Relaxed point defects in NaLiNb2Te4 (Pnnm)

Each is one defect in a periodic cell, named by the atoms that it adds and removes. Nearby atoms may have rearranged, and its site needn't be the most stable one. Unless it was free, the lattice is the bulk crystal's, which may come from another functional.

Te in place of one Nb atom (Li8Na8Nb15Te33, charge +1), relaxed in r2SCAN+rVV10:
64
Lattice="-6.5622 0 7.5708 -6.5622 0 -7.5708 0 -15.4423 0" pbc="T T T"
Te -6.083 -11.654 -6.726
Te -5.509 -5.65 -5.72
Te -5.457 -2.081 -5.718
Te -7.941 -13.46 -5.495
Te -7.822 -9.716 -5.515
Te -4.454 -9.792 -3.851
Te -4.376 -13.392 -3.846
Li -6.57 -7.556 -3.805
Te -8.728 -5.598 -3.828
Nb -6.555 -3.843 -3.815
Te -8.777 -2.088 -3.816
Na -6.532 -0.056 -3.788
Nb -6.627 -11.611 -3.725
Nb -9.686 -11.564 -1.983
Nb -3.339 -11.559 -2.002
Na -9.785 -7.63 -1.981
Te -7.62 -13.417 -1.864
Te -7.555 -9.742 -1.87
Na -3.266 -7.723 -1.936
Te -5.495 -5.644 -1.909
Nb -9.862 -3.869 -1.912
Nb -3.288 -3.876 -1.901
Te -5.432 -2.095 -1.91
Li -9.805 -0.225 -1.949
Li -3.211 -0.026 -1.948
Te -10.631 -13.498 -0.098
Te -10.738 -9.732 -0.102
Na -0.022 -15.342 -0.022
Te -4.333 -13.34 -0.024
Nb -6.555 -11.599 -0.01
Te -4.392 -9.831 -0.025
Li -6.571 -7.598 -0.001
Te -8.724 -5.617 -0.024
Te -2.168 -5.635 -0.017
Nb -6.567 -3.841 -0.02
Nb -0.02 -3.843 -0.024
Te -8.771 -2.081 -0.023
Te -2.216 -2.06 -0.03
Na -6.524 -0.04 0.004
Te -7.653 -13.371 1.867
Nb -9.771 -11.569 1.862
Te -7.604 -9.775 1.857
Na -9.826 -7.68 1.895
Na -3.398 -7.666 1.863
Te -5.519 -5.628 1.887
Nb -9.869 -3.871 1.856
Nb -3.298 -3.864 1.852
Te -5.462 -2.091 1.891
Li -3.369 -0.186 1.876
Li -9.815 -0.146 1.871
Nb -3.432 -11.562 2.003
Nb -6.578 -11.59 3.72
Te -8.739 -5.607 3.763
Nb -6.58 -3.84 3.782
Te -8.797 -2.088 3.763
Na -6.637 -0.008 3.819
Te -4.418 -13.383 3.858
Te -4.472 -9.782 3.85
Li -6.677 -7.66 3.864
Te -7.738 -13.303 5.637
Te -7.677 -9.814 5.626
Te -5.508 -5.643 5.663
Te -5.461 -2.082 5.669
Li -6.603 -7.764 7.502

Te in place of one Nb atom (Li8Na8Nb15Te33, charge -1, atomic moments summing to 1.6 μB), loosely relaxed in r2SCAN+rVV10:
64
Lattice="-6.5622 0 7.5708 -6.5622 0 -7.5708 0 -15.4423 0" pbc="T T T"
Te -6.991 -11.627 -6.811
Te -5.504 -5.64 -5.688
Te -5.459 -2.096 -5.696
Te -7.982 -13.854 -5.369
Te -7.787 -9.292 -5.348
Te -4.413 -13.302 -4.004
Te -4.473 -9.887 -3.969
Nb -6.775 -11.607 -3.936
Te -8.756 -5.618 -3.772
Nb -6.574 -3.853 -3.779
Li -6.518 -7.478 -3.673
Te -8.784 -2.078 -3.748
Na -6.395 -0.114 -3.674
Nb -3.294 -11.579 -2.091
Li -3.215 -15.25 -2.024
Na -3.313 -7.774 -1.975
Li -9.756 -15.331 -1.864
Te -7.535 -13.383 -1.877
Nb -9.616 -11.569 -1.905
Te -7.482 -9.776 -1.88
Na -9.803 -7.771 -1.92
Te -5.48 -5.641 -1.865
Nb -9.863 -3.872 -1.877
Nb -3.254 -3.897 -1.881
Te -5.399 -2.136 -1.873
Te -10.755 -13.38 -0.039
Te -4.233 -13.299 -0.019
Te -10.863 -9.867 -0.044
Te -4.272 -9.895 -0.033
Li -6.516 -7.675 -0.046
Te -2.164 -5.663 0.013
Te -8.735 -5.633 -0.01
Nb -0.024 -3.855 -0.005
Nb -6.59 -3.844 0.002
Te -8.776 -2.062 -0.007
Te -2.208 -2.068 -0.013
Na -6.428 -0.047 -0.037
Nb -6.532 -11.597 0.072
Li -9.844 -15.409 1.756
Te -7.598 -13.513 1.807
Nb -9.533 -11.555 1.806
Te -7.531 -9.611 1.783
Na -9.884 -7.726 1.84
Na -3.551 -7.661 1.882
Te -5.535 -5.596 1.913
Nb -9.858 -3.87 1.879
Nb -3.277 -3.868 1.894
Te -5.464 -2.118 1.913
Li -3.456 -0.218 1.918
Nb -3.069 -11.553 2.019
Nb -6.703 -11.579 3.556
Te -4.413 -13.276 3.836
Te -4.452 -9.886 3.837
Li -6.65 -7.726 3.824
Te -8.74 -5.634 3.769
Nb -6.594 -3.839 3.828
Te -8.806 -2.074 3.787
Na -6.555 -0.034 3.809
Te -7.72 -13.348 5.527
Te -7.678 -9.77 5.51
Te -5.502 -5.662 5.688
Te -5.447 -2.081 5.703
Na -6.543 -15.307 7.532
Li -6.551 -7.999 7.489

Te in place of one Nb atom (Li8Na8Nb15Te33, charge -3), relaxed in r2SCAN+rVV10:
64
Lattice="-6.5622 0 7.5708 -6.5622 0 -7.5708 0 -15.4423 0" pbc="T T T"
Na -6.559 -15.292 -7.555
Te -5.958 -11.634 -6.532
Te -5.512 -5.648 -5.716
Te -5.447 -2.08 -5.713
Te -7.936 -13.498 -5.538
Te -7.907 -9.483 -5.439
Te -4.375 -13.347 -3.864
Te -4.415 -9.838 -3.864
Nb -6.702 -11.552 -3.775
Li -6.575 -7.74 -3.773
Te -8.733 -5.575 -3.823
Nb -6.553 -3.835 -3.809
Te -8.775 -2.07 -3.814
Na -6.516 -0.003 -3.804
Na -9.782 -7.676 -2.05
Li -3.194 -15.132 -2.023
Nb -9.697 -11.58 -1.971
Na -3.272 -7.775 -1.952
Li -9.675 -0.049 -2.019
Te -7.603 -13.386 -1.908
Nb -3.335 -11.579 -1.941
Te -7.58 -9.74 -1.859
Te -5.499 -5.651 -1.911
Nb -9.865 -3.857 -1.908
Nb -3.289 -3.872 -1.901
Te -5.428 -2.08 -1.914
Te -10.574 -13.717 -0.162
Te -10.748 -9.69 -0.133
Na -6.562 -15.438 -0.03
Te -4.363 -13.356 -0.016
Nb -6.582 -11.603 0.011
Te -4.417 -9.818 -0.034
Li -0.057 -8.231 0.042
Li -6.575 -7.845 0.011
Te -8.72 -5.629 -0.037
Te -2.17 -5.634 -0.017
Nb -6.57 -3.833 -0.032
Te -8.765 -2.08 -0.02
Te -2.219 -2.048 -0.033
Nb -9.72 -11.617 1.727
Li -9.771 -15.387 1.883
Li -3.43 -15.418 1.927
Te -7.634 -13.409 1.878
Nb -3.414 -11.551 1.944
Te -7.614 -9.768 1.878
Na -9.839 -7.717 1.896
Na -3.507 -7.657 1.886
Te -5.541 -5.6 1.883
Nb -9.862 -3.877 1.853
Nb -3.302 -3.849 1.85
Te -5.464 -2.066 1.882
Nb -6.588 -11.61 3.731
Na -6.634 -15.411 3.85
Te -4.403 -13.367 3.814
Te -4.481 -9.821 3.815
Te -8.73 -5.61 3.763
Nb -6.582 -3.819 3.789
Te -8.81 -2.076 3.762
Li -6.725 -7.903 3.884
Te -7.701 -13.339 5.691
Te -7.671 -9.797 5.654
Te -5.511 -5.642 5.66
Te -5.453 -2.062 5.673
Nb -6.583 -3.836 7.545

Te in place of one Nb atom (Li8Na8Nb15Te33, charge -2, atomic moments summing to 0.9 μB), loosely relaxed in r2SCAN+rVV10:
64
Lattice="-6.5622 0 7.5708 -6.5622 0 -7.5708 0 -15.4423 0" pbc="T T T"
Te -6.993 -11.627 -6.795
Te -5.513 -5.636 -5.688
Te -5.464 -2.104 -5.694
Te -7.968 -13.907 -5.416
Te -7.771 -9.233 -5.397
Te -4.422 -13.266 -3.996
Nb -6.863 -11.597 -3.97
Te -4.482 -9.912 -3.965
Te -8.759 -5.625 -3.777
Nb -6.581 -3.856 -3.777
Li -6.499 -7.525 -3.666
Te -8.786 -2.076 -3.746
Na -6.371 -0.095 -3.672
Nb -3.192 -11.569 -2.104
Li -3.239 -15.138 -2.041
Na -3.333 -7.817 -1.962
Li -9.72 -15.234 -1.887
Te -7.499 -13.377 -1.857
Nb -9.589 -11.571 -1.899
Te -7.462 -9.767 -1.858
Na -9.802 -7.786 -1.92
Te -5.476 -5.644 -1.872
Nb -9.864 -3.882 -1.883
Nb -3.251 -3.902 -1.875
Te -5.392 -2.142 -1.878
Li -6.517 -7.664 -0.071
Na -6.423 -0.058 -0.05
Na -13.072 -15.316 -0.046
Te -10.748 -13.392 -0.037
Te -4.293 -13.262 -0.016
Te -10.846 -9.862 -0.038
Te -4.326 -9.939 -0.022
Te -2.165 -5.679 0.008
Te -8.74 -5.632 -0.009
Nb -0.035 -3.859 -0.001
Nb -6.592 -3.844 -0.002
Te -8.785 -2.068 -0.01
Te -2.208 -2.059 -0.021
Nb -6.69 -11.591 0.237
Li -9.87 -15.393 1.766
Te -7.631 -13.642 1.845
Nb -9.416 -11.554 1.8
Te -7.548 -9.476 1.811
Na -9.933 -7.719 1.834
Na -3.584 -7.696 1.865
Te -5.528 -5.587 1.915
Nb -9.856 -3.873 1.89
Nb -3.268 -3.867 1.883
Te -5.458 -2.124 1.916
Li -3.477 -0.182 1.872
Nb -3.017 -11.559 2.014
Nb -6.776 -11.574 3.458
Te -4.42 -13.254 3.826
Te -4.45 -9.909 3.829
Li -6.622 -7.716 3.845
Te -8.746 -5.647 3.778
Nb -6.601 -3.845 3.83
Te -8.809 -2.073 3.801
Na -6.516 -0.064 3.844
Te -7.676 -13.394 5.524
Te -7.633 -9.727 5.506
Te -5.51 -5.666 5.697
Te -5.444 -2.099 5.711
Li -6.514 -8.067 7.478

One Li vacancy (Li15Na16Nb32Te64, charge -1), relaxed in r2SCAN+rVV10:
127
Lattice="0 0 15.1416 -13.1244 0 7.5708 0 -15.4423 0" pbc="T T T"
Nb -0.003 -11.627 0.004
Na -0.001 -0.001 0
Te -1.128 -13.375 1.901
Nb -3.275 -11.579 1.903
Te -1.053 -9.824 1.882
Na -3.219 -7.722 1.866
Li -3.289 -0.001 1.901
Te -4.35 -13.364 3.795
Nb -6.563 -11.594 3.792
Nb -0.012 -11.614 3.787
Te -4.398 -9.81 3.777
Li -6.56 -7.723 3.787
Te -2.145 -5.615 3.779
Nb -6.556 -3.85 3.782
Te -2.215 -2.073 3.793
Na -6.562 -0.002 3.786
Na 0.001 -0.002 3.809
Te -7.678 -13.351 5.682
Te -1.132 -13.35 5.686
Nb -9.845 -11.581 5.691
Nb -3.286 -11.56 5.684
Te -7.641 -9.794 5.682
Te -1.063 -9.797 5.67
Na -9.899 -7.719 5.714
Na -3.273 -7.717 5.668
Te -5.492 -5.647 5.68
Nb -3.275 -3.879 5.68
Te -5.435 -2.097 5.678
Li -9.83 -0.002 5.675
Li -3.283 -0.001 5.685
Te -10.902 -13.39 7.574
Te -4.348 -13.357 7.574
Nb -6.564 -11.592 7.574
Nb -0.008 -11.596 7.576
Te -10.985 -9.841 7.573
Te -4.407 -9.804 7.574
Li -6.572 -7.718 7.573
Te -8.724 -5.62 7.575
Te -2.149 -5.631 7.573
Nb -13.118 -3.818 7.571
Nb -6.554 -3.846 7.57
Te -8.77 -2.075 7.573
Te -2.21 -2.083 7.573
Na -6.553 -0.002 7.573
Na -0.001 0 7.573
Na -9.902 -7.723 9.437
Te -1.132 -13.35 9.461
Te -7.679 -13.35 9.463
Nb -9.845 -11.581 9.459
Nb -3.287 -11.56 9.467
Te -7.641 -9.793 9.463
Te -1.065 -9.798 9.477
Na -3.272 -7.716 9.478
Te -12.067 -5.619 9.453
Te -5.494 -5.648 9.465
Nb -9.844 -3.867 9.47
Nb -3.275 -3.879 9.462
Te -11.991 -2.07 9.471
Te -5.434 -2.099 9.467
Li -9.831 -0.002 9.472
Li -3.282 -0.001 9.462
Te -10.975 -9.83 11.348
Li -13.121 -7.713 11.3
Te -8.72 -5.636 11.348
Te -10.907 -13.372 11.363
Te -4.349 -13.365 11.352
Nb -6.563 -11.594 11.356
Nb -0.01 -11.614 11.362
Te -4.399 -9.809 11.368
Li -6.56 -7.722 11.358
Te -2.145 -5.615 11.369
Nb -6.555 -3.851 11.36
Nb -13.108 -3.829 11.355
Te -8.771 -2.081 11.365
Te -2.214 -2.074 11.354
Na -6.561 -0.001 11.357
Te -1.129 -13.373 13.243
Te -7.684 -13.347 13.249
Nb -3.276 -11.578 13.247
Na -9.848 -7.727 13.239
Te -12.057 -5.648 13.24
Nb -9.834 -3.886 13.25
Li -3.289 -0.001 13.245
Nb -9.845 -11.567 13.254
Te -7.628 -9.798 13.251
Te -1.054 -9.825 13.264
Na -3.219 -7.723 13.282
Te -5.48 -5.652 13.254
Nb -3.276 -3.865 13.257
Te -11.988 -2.094 13.259
Te -5.441 -2.095 13.254
Li -9.837 -0.001 13.255
Te -10.912 -13.363 15.144
Te -4.349 -13.37 15.144
Nb -6.565 -11.598 15.145
Te -10.97 -9.815 15.142
Te -4.392 -9.825 15.144
Li -13.122 -7.723 15.145
Li -6.547 -7.728 15.144
Te -8.711 -5.641 15.143
Te -2.136 -5.603 15.144
Nb -6.556 -3.852 15.142
Nb -13.113 -3.848 15.142
Te -8.772 -2.088 15.143
Te -2.221 -2.056 15.143
Na -6.566 -0.001 15.143
Te -7.685 -13.347 17.038
Nb -9.846 -11.567 17.036
Te -7.629 -9.798 17.037
Na -9.85 -7.727 17.046
Te -5.479 -5.651 17.034
Te -12.057 -5.646 17.047
Nb -9.833 -3.886 17.032
Nb -3.275 -3.865 17.027
Te -11.987 -2.094 17.03
Te -5.44 -2.094 17.033
Li -9.836 -0.002 17.032
Te -10.905 -13.373 18.925
Te -10.973 -9.829 18.939
Te -8.72 -5.636 18.938
Nb -13.108 -3.83 18.93
Te -8.773 -2.082 18.922
Na -13.122 -0.001 18.91
Li -13.117 -7.74 19.003
Te -12.067 -5.62 20.836
Nb -9.843 -3.868 20.815
Te -11.99 -2.071 20.816

One Na vacancy (Li16Na15Nb32Te64, charge -1), relaxed in r2SCAN+rVV10:
127
Lattice="0 0 15.1416 -13.1244 0 7.5708 0 -15.4423 0" pbc="T T T"
Nb -0.006 -11.59 0.004
Li 0.001 -7.724 0.002
Te -1.105 -13.374 1.846
Nb -3.266 -11.573 1.9
Te -1.069 -9.792 1.895
Na -3.285 -7.723 1.899
Li -3.223 -0.025 1.859
Na 0.001 -0.001 3.719
Te -4.34 -13.375 3.78
Nb -6.566 -11.609 3.792
Nb -0.018 -11.611 3.769
Te -4.405 -9.827 3.789
Li -6.561 -7.723 3.788
Li 0.001 -7.724 3.79
Te -2.147 -5.619 3.78
Nb -6.556 -3.838 3.784
Te -2.207 -2.081 3.782
Na -6.562 -0.002 3.787
Te -7.699 -13.359 5.685
Te -1.123 -13.363 5.667
Nb -9.858 -11.576 5.703
Nb -3.286 -11.577 5.685
Te -7.632 -9.811 5.684
Te -1.067 -9.812 5.675
Na -9.836 -7.724 5.679
Na -3.275 -7.722 5.674
Te -5.494 -5.644 5.677
Nb -3.274 -3.879 5.679
Te -5.432 -2.093 5.682
Li -9.906 -0.01 5.721
Li -3.276 -0.005 5.674
Te -10.966 -13.39 7.573
Te -4.347 -13.378 7.575
Nb -6.564 -11.609 7.575
Nb -0.008 -11.61 7.576
Te -10.97 -9.808 7.575
Te -4.407 -9.821 7.573
Li -6.566 -7.724 7.574
Li 0.001 -7.724 7.573
Te -8.72 -5.622 7.575
Te -2.146 -5.627 7.574
Nb -13.116 -3.857 7.572
Nb -6.553 -3.846 7.572
Te -8.781 -2.085 7.576
Te -2.213 -2.077 7.571
Na -6.569 -0.006 7.572
Na 0.001 0 7.573
Li -9.887 -15.43 9.441
Nb -9.857 -11.578 9.449
Te -12.015 -2.074 9.419
Te -7.699 -13.36 9.461
Te -1.124 -13.362 9.48
Nb -3.285 -11.575 9.466
Te -7.633 -9.811 9.463
Te -1.066 -9.811 9.472
Na -9.836 -7.724 9.472
Na -3.275 -7.722 9.472
Te -12.053 -5.655 9.466
Te -5.493 -5.643 9.47
Nb -9.855 -3.874 9.468
Nb -3.275 -3.877 9.462
Te -5.433 -2.092 9.464
Li -3.275 -0.006 9.472
Nb -13.104 -3.837 11.336
Te -10.914 -13.365 11.355
Te -4.338 -13.374 11.366
Nb -6.567 -11.608 11.359
Nb -0.017 -11.611 11.382
Te -10.976 -9.827 11.351
Te -4.405 -9.825 11.358
Li -6.56 -7.724 11.359
Li 0.001 -7.723 11.357
Te -8.715 -5.621 11.36
Te -2.148 -5.619 11.365
Nb -6.555 -3.837 11.359
Te -8.783 -2.072 11.351
Te -2.208 -2.081 11.365
Na -6.56 0 11.359
Te -7.628 -9.803 13.249
Na -9.848 -7.725 13.246
Na -3.286 -7.723 13.248
Te -12.056 -5.635 13.247
Te -11.999 -2.085 13.238
Li -9.846 0.001 13.245
Te -7.69 -13.354 13.252
Te -1.105 -13.373 13.301
Nb -9.847 -11.567 13.254
Nb -3.267 -11.574 13.251
Te -1.069 -9.793 13.251
Te -5.49 -5.636 13.254
Nb -9.837 -3.87 13.251
Nb -3.265 -3.87 13.269
Te -5.424 -2.087 13.258
Li -3.226 -0.01 13.282
Na -6.551 -15.438 15.144
Te -10.909 -13.369 15.144
Te -4.34 -13.361 15.145
Nb -6.569 -11.602 15.146
Te -10.976 -9.82 15.145
Te -4.402 -9.825 15.144
Li -6.555 -7.722 15.145
Te -8.715 -5.626 15.144
Te -2.152 -5.638 15.144
Nb -13.114 -3.836 15.143
Nb -6.558 -3.839 15.142
Te -8.773 -2.069 15.144
Te -2.155 -2.055 15.142
Te -7.689 -13.355 17.036
Nb -9.847 -11.569 17.038
Te -7.628 -9.804 17.041
Na -9.848 -7.724 17.044
Te -12.056 -5.635 17.042
Te -5.488 -5.635 17.035
Nb -9.837 -3.871 17.032
Nb -3.263 -3.868 17.015
Te -5.424 -2.087 17.031
Li -9.846 0.001 17.043
Te -11.998 -2.085 17.051
Te -10.913 -13.365 18.936
Te -10.975 -9.827 18.936
Te -8.718 -5.62 18.931
Nb -13.104 -3.837 18.948
Te -8.785 -2.073 18.936
Na -13.122 -0.001 18.999
Te -12.052 -5.654 20.822
Nb -9.855 -3.872 20.82
Te -12.017 -2.074 20.871
